Relaxed structures from a DFT study of the gas-phase protolysis AlF3 + (CH3)2NNH2 → Al(CH3N(CH3)NH)F2 + HF

They can include metastable forms and fragments. Learned potentials proposed many of the starting structures.

A free molecule (1 Al, 2 C, 2 F, 7 H and 2 N atoms, singlet), relaxed in ωB97X-D3(BJ):
14
pbc="F F F"
Al -0.568 -1.771 0.355
C -0.427 0.752 -1.141
H 0.352 0.802 -1.915
H -1.297 0.216 -1.544
H -0.724 1.779 -0.861
N 0.087 0.037 0.03
C 1.304 0.646 0.576
H 2.09 0.65 -0.194
H 1.639 0.055 1.437
H 1.099 1.679 0.904
N -0.931 -0.173 1.082
H -1.638 0.548 1.055
F 0.447 -2.823 1.13
F -1.433 -2.399 -0.915

The reactants' complex (1 Al, 2 C, 3 F, 8 H and 2 N atoms, singlet), relaxed in ωB97X-D3(BJ):
16
pbc="F F F"
Al -0.163 -1.754 0.041
F -1.678 -1.953 -0.632
F 1.137 -2.235 -0.88
F -0.075 -2.047 1.683
C -0.165 0.755 -1.331
H 0.676 0.381 -1.931
H -1.103 0.394 -1.772
H -0.163 1.855 -1.298
N -0.04 0.214 0.036
C 1.214 0.673 0.664
H 1.227 1.772 0.71
H 1.279 0.255 1.678
H 2.058 0.297 0.071
N -1.146 0.745 0.822
H -1.071 0.296 1.734
H -1.989 0.352 0.404
